Relaxed surfaces of CPtLa4Te2 (R-3m)

Miller indices refer to the conventional cell with roughly a = 4.2 Å, c = 45.2 Å. A slab's termination, or an adsorbate's site, needn't be the most stable one. Unless it was free, the lattice is the bulk crystal's, which may come from another functional.

A (01-18) slab (4 C, 16 La, 4 Pt and 8 Te atoms), relaxed in r2SCAN:
32
Lattice="4.2026 0 0 0 18.0469 0 0 0 25.3706" pbc="T T F"
Te 2.101 16.564 7.781
La 0 5.337 7.937
Te 2.101 7.864 7.861
Pt 2.101 3.283 7.986
La 0 1.126 8.124
La 0 13.901 8.15
La 0 10.379 8.584
C 2.101 12.272 8.643
La 2.101 3.226 10.922
Te 0 5.822 11.043
Pt 0 1.169 11.065
C 0 10.106 11.113
La 2.101 12.127 11.081
Te 0 14.657 11.19
La 2.101 17.184 11.152
La 2.101 8.414 11.324
La 0 10.063 14.046
La 0 1.293 14.219
Te 2.101 3.82 14.181
La 0 6.351 14.29
C 2.101 8.371 14.257
Te 2.101 12.656 14.328
Pt 2.101 17.308 14.305
La 0 15.251 14.449
C 0 6.205 16.728
La 2.101 8.099 16.786
La 2.101 4.577 17.221
La 2.101 17.351 17.246
La 2.101 13.141 17.434
Pt 0 15.194 17.384
Te 0 10.613 17.51
Te 0 1.913 17.59

A (01-15) slab (8 C, 32 La, 8 Pt and 16 Te atoms), relaxed in r2SCAN:
64
Lattice="8.4053 0 0 2.1013 16.3795 0 0 0 29.1632" pbc="T T F"
Pt 6.303 4.352 7.577
Te 2.1 0.099 8.264
La 4.341 2.538 8.282
La 8.268 2.543 8.285
Te 6.306 0.043 8.451
La 2.171 13.954 9.284
La 6.227 13.965 9.282
C 4.207 12.641 10.036
Te 4.214 8.106 10.097
Te 8.392 8.077 10.108
C 8.413 12.375 10.112
La 6.299 5.459 10.385
La 2.048 10.615 10.381
La 6.357 10.631 10.372
La 2.11 5.686 10.597
Pt 4.153 3.493 10.996
Pt 8.457 3.496 10.995
La 2.102 1.458 11.528
La 6.303 1.537 11.683
Te 2.096 15.364 12.097
Te 6.309 15.363 12.098
La 4.201 12.844 12.501
La 8.407 12.839 12.495
C 2.11 10.888 12.923
C 6.296 10.88 12.913
La 4.216 9.226 13.411
La 8.391 9.237 13.44
Te 6.306 6.634 13.544
Te 2.1 6.645 13.605
La 4.222 4.126 13.967
La 8.387 4.125 13.965
Pt 2.102 2.112 14.523
Pt 6.304 2.136 14.64
La 0.018 0.123 15.198
La 4.183 0.122 15.196
Te 4.201 13.994 15.619
Te 8.407 13.983 15.559
La 2.115 11.391 15.723
La 6.291 11.402 15.753
C 8.397 9.74 16.241
C 4.21 9.748 16.251
La 2.1 7.789 16.668
La 6.305 7.785 16.662
Te 4.198 5.265 17.066
Te 8.411 5.264 17.066
La 2.102 2.711 17.48
La 6.304 2.79 17.635
Pt 4.252 0.756 18.168
Pt 8.354 0.753 18.168
La 8.396 14.943 18.566
La 4.15 9.997 18.792
La 8.459 10.013 18.782
La 4.207 15.169 18.778
C 6.299 7.987 19.127
C 2.094 8.253 19.052
Te 6.293 12.522 19.066
Te 2.114 12.551 19.055
La 4.28 6.664 19.881
La 8.336 6.674 19.879
Te 2.099 4.205 20.712
La 4.064 1.711 20.881
La 8.543 1.706 20.878
Te 6.305 4.149 20.899
Pt 4.203 16.277 21.586

A (0 1 -1 11) slab (8 C, 32 La, 8 Pt and 16 Te atoms), relaxed in r2SCAN with the first 22 atoms held:
64
Lattice="8.4053 0 0 2.1013 20.2382 0 0 0 26.5848" pbc="T T F"
Pt 4.203 7.558 11.333
Pt 8.405 7.558 11.333
La 2.101 9.647 11.552
La 6.304 9.647 11.552
Te 4.203 12.123 12.109
Te 8.405 12.123 12.109
La 2.101 14.614 12.681
La 6.304 14.614 12.681
C 4.203 16.477 12.701
C 8.405 16.477 12.701
La 2.101 18.339 12.721
La 6.304 18.339 12.721
Te 2.101 0.593 13.292
Te 6.304 0.593 13.292
La 4.203 3.068 13.85
La 8.405 3.068 13.85
Pt 2.101 5.158 14.069
Pt 6.304 5.158 14.069
La 4.203 7.247 14.288
La 8.405 7.247 14.288
Te 2.101 9.723 14.845
Te 6.304 9.723 14.845
Te 6.308 5.948 7.571
La 4.291 8.201 8.478
La 8.326 8.201 8.482
Pt 2.108 10.202 8.629
Pt 6.314 10.248 8.686
La 4.19 12.204 8.915
La 8.441 12.213 8.925
Te 2.131 14.686 9.125
Te 6.308 14.635 9.168
La 6.296 0.314 10.147
La 1.918 0.387 10.15
La 4.276 16.999 10.127
La 8.364 16.992 10.062
C 6.448 18.666 10.34
Te 4.165 2.93 10.366
Te 8.396 2.959 10.351
C 2.112 19.036 10.367
La 6.287 5.416 10.844
La 2.103 5.43 11.102
La 4.198 12.227 15.24
La 8.402 12.236 15.34
La 8.431 16.048 15.334
C 1.958 14.273 15.352
C 6.174 14.09 15.459
La 4.208 16.011 15.559
Te 6.321 18.455 16.249
Te 2.063 18.444 16.263
La 2.091 0.612 16.496
La 6.296 0.646 16.487
Pt 4.22 2.649 16.747
Pt 8.425 2.653 16.741
La 6.336 4.794 16.939
La 2.167 4.769 16.962
C 8.447 11.438 17.716
C 3.886 12.031 17.674
Te 8.521 7.223 17.787
Te 4.267 7.286 17.761
La 6.685 9.795 17.936
La 2.188 10.072 17.951
La 6.008 13.412 17.974
La 2.1 13.652 17.961
Te 4.237 15.776 18.898
